Relaxed structures from a DFT study of NO adsorbed on Si-terminated CoSi2(111) precovered with 2.7 Co per nm²

They can include metastable forms and reference structures, such as a clean host or a free molecule. Learned potentials proposed many of the starting structures, and made any amorphous part.

A slab (Co39NOSi72), relaxed in rev-vdW-DF2 with the first 54 atoms held:
113
Lattice="11.3475 0 0 -5.6737 9.8272 0 0 0 27.5" pbc="T T F"
Si 0 2.184 6
Si 3.783 2.184 6
Si 7.565 2.184 6
Si -1.891 5.46 6
Si 1.891 5.46 6
Si 5.674 5.46 6
Si -3.782 8.735 6
Si 0 8.735 6
Si 3.783 8.735 6
Co 1.891 1.092 6.772
Co 5.674 1.092 6.772
Co 9.456 1.092 6.772
Co 0 4.368 6.772
Co 3.783 4.368 6.772
Co 7.565 4.368 6.772
Co -1.891 7.643 6.772
Co 1.891 7.643 6.772
Co 5.674 7.643 6.772
Si 0 0 7.544
Si 3.783 0 7.544
Si 7.565 0 7.544
Si -1.891 3.276 7.544
Si 1.891 3.276 7.544
Si 5.674 3.276 7.544
Si -3.783 6.552 7.544
Si 0 6.552 7.544
Si 3.783 6.552 7.544
Si 1.891 1.092 9.088
Si 5.674 1.092 9.088
Si 9.456 1.092 9.088
Si 0 4.368 9.088
Si 3.783 4.368 9.088
Si 7.565 4.368 9.088
Si -1.891 7.643 9.088
Si 1.891 7.643 9.088
Si 5.674 7.643 9.088
Co 0 0 9.861
Co 3.783 0 9.861
Co 7.565 0 9.861
Co -1.891 3.276 9.861
Co 1.891 3.276 9.861
Co 5.674 3.276 9.861
Co -3.783 6.552 9.861
Co 0 6.552 9.861
Co 3.783 6.552 9.861
Si 0 2.184 10.633
Si 3.783 2.184 10.633
Si 7.565 2.184 10.633
Si -1.891 5.46 10.633
Si 1.891 5.46 10.633
Si 5.674 5.46 10.633
Si -3.782 8.735 10.633
Si 0 8.735 10.633
Si 3.783 8.735 10.633
Si -1.864 3.256 12.206
Si 1.91 3.26 12.188
Si 5.708 3.262 12.188
Si -3.745 6.539 12.185
Si 0.018 6.54 12.186
Si 3.808 6.539 12.192
Si -5.645 9.816 12.185
Si -1.864 9.818 12.171
Si 1.915 9.815 12.186
Co 3.805 2.168 12.931
Co 1.896 5.448 12.928
Co 5.714 5.452 12.93
Co -3.75 8.73 12.94
Co 0.014 8.729 12.939
Co 3.806 8.739 12.937
Co 0.028 2.16 12.967
Co 7.585 2.161 12.964
Co -1.866 5.449 12.954
Si 1.913 1.096 13.747
Si 5.692 1.095 13.743
Si 9.476 1.087 13.746
Si 0.012 4.351 13.74
Si 3.8 4.37 13.687
Si 7.592 4.351 13.737
Si -1.87 7.612 13.744
Si 1.923 7.63 13.715
Si 5.679 7.632 13.718
Si 3.806 2.173 15.191
Si 1.91 5.458 15.24
Si 5.702 5.458 15.245
Si -3.746 8.726 15.152
Si 0.005 8.725 15.154
Si 0.065 2.146 15.29
Si 7.552 2.145 15.289
Si -1.865 5.473 15.282
Si 3.806 8.718 15.253
Co 3.805 4.361 15.967
Co 1.923 7.633 16.022
Co 5.689 7.633 16.027
Co 1.985 1.07 16.086
Co 5.632 1.075 16.082
Co 9.483 1.073 16.061
Co 0.019 4.346 16.056
Co 7.596 4.348 16.052
Co -1.872 7.634 16.082
Si 3.803 6.529 16.623
Si -1.871 3.258 16.689
Si 1.896 3.31 16.736
Si 5.714 3.314 16.731
Si 7.62 0.011 16.809
Si 11.338 0.011 16.814
Si 0.054 6.477 16.815
Si 7.551 6.472 16.821
Si 3.807 0.039 17.216
Co -3.795 8.683 17.337
Co 0.057 8.685 17.34
Co 3.805 2.329 17.596
N 3.81 2.457 19.232
O 3.809 2.603 20.387

A slab (Co39NOSi72, net moment 0.7 μB), relaxed in rev-vdW-DF2 with the first 54 atoms held:
113
Lattice="11.3475 0 0 -5.6737 9.8272 0 0 0 27.5" pbc="T T F"
Si 0 2.184 6
Si 3.783 2.184 6
Si 7.565 2.184 6
Si -1.891 5.46 6
Si 1.891 5.46 6
Si 5.674 5.46 6
Si -3.782 8.735 6
Si 0 8.735 6
Si 3.783 8.735 6
Co 1.891 1.092 6.772
Co 5.674 1.092 6.772
Co 9.456 1.092 6.772
Co 0 4.368 6.772
Co 3.783 4.368 6.772
Co 7.565 4.368 6.772
Co -1.891 7.643 6.772
Co 1.891 7.643 6.772
Co 5.674 7.643 6.772
Si 0 0 7.544
Si 3.783 0 7.544
Si 7.565 0 7.544
Si -1.891 3.276 7.544
Si 1.891 3.276 7.544
Si 5.674 3.276 7.544
Si -3.783 6.552 7.544
Si 0 6.552 7.544
Si 3.783 6.552 7.544
Si 1.891 1.092 9.088
Si 5.674 1.092 9.088
Si 9.456 1.092 9.088
Si 0 4.368 9.088
Si 3.783 4.368 9.088
Si 7.565 4.368 9.088
Si -1.891 7.643 9.088
Si 1.891 7.643 9.088
Si 5.674 7.643 9.088
Co 0 0 9.861
Co 3.783 0 9.861
Co 7.565 0 9.861
Co -1.891 3.276 9.861
Co 1.891 3.276 9.861
Co 5.674 3.276 9.861
Co -3.783 6.552 9.861
Co 0 6.552 9.861
Co 3.783 6.552 9.861
Si 0 2.184 10.633
Si 3.783 2.184 10.633
Si 7.565 2.184 10.633
Si -1.891 5.46 10.633
Si 1.891 5.46 10.633
Si 5.674 5.46 10.633
Si -3.782 8.735 10.633
Si 0 8.735 10.633
Si 3.783 8.735 10.633
Si -1.87 3.282 12.19
Si 1.929 3.268 12.181
Si 5.69 3.277 12.188
Si -3.755 6.542 12.187
Si 0.019 6.537 12.185
Si 3.817 6.493 12.193
Si -5.65 9.805 12.169
Si -1.875 9.817 12.171
Si 1.899 9.814 12.172
Co 0.045 2.182 12.932
Co 7.561 2.193 12.949
Co 3.795 8.678 12.895
Co 3.809 2.164 12.953
Co 1.896 5.44 12.956
Co 5.728 5.443 12.982
Co -1.875 5.459 12.974
Co -3.769 8.736 12.958
Co 0.006 8.731 12.955
Si 9.47 1.073 13.546
Si 3.804 4.374 13.743
Si 1.912 7.62 13.735
Si 5.677 7.629 13.748
Si 1.902 1.102 13.755
Si 5.714 1.102 13.769
Si 7.607 4.345 13.801
Si 0.004 4.353 13.754
Si -1.887 7.619 13.759
Si 0.068 2.177 15.224
Si 3.813 2.156 15.178
Si -3.731 8.744 15.171
Si -0.038 8.735 15.156
Si 3.777 8.653 15.195
Si 7.575 2.148 15.285
Si -1.867 5.506 15.293
Si 1.895 5.452 15.277
Si 5.746 5.462 15.31
Co 9.484 0.971 15.752
Co 3.824 4.385 16.044
Co 1.897 1.105 16.114
Co 5.714 1.086 16.124
Co -0.012 4.327 16.085
Co -1.904 7.66 16.122
Co 1.922 7.65 16.072
Co 5.651 7.696 16.09
Co 7.671 4.306 16.154
Si 3.794 6.534 16.656
Si 1.89 3.336 16.823
Si 5.736 3.321 16.843
Si 0.03 6.477 16.839
Si 9.554 3.1 16.877
Si 7.545 6.495 16.853
Si 7.687 0.05 17.008
Si -0.077 0.185 17.003
Si -1.885 9.818 17.149
Co 0.1 8.706 17.314
Co 3.808 2.251 17.375
Co -3.9 8.746 17.352
N 9.832 1.345 17.622
O 8.691 0.706 18.285
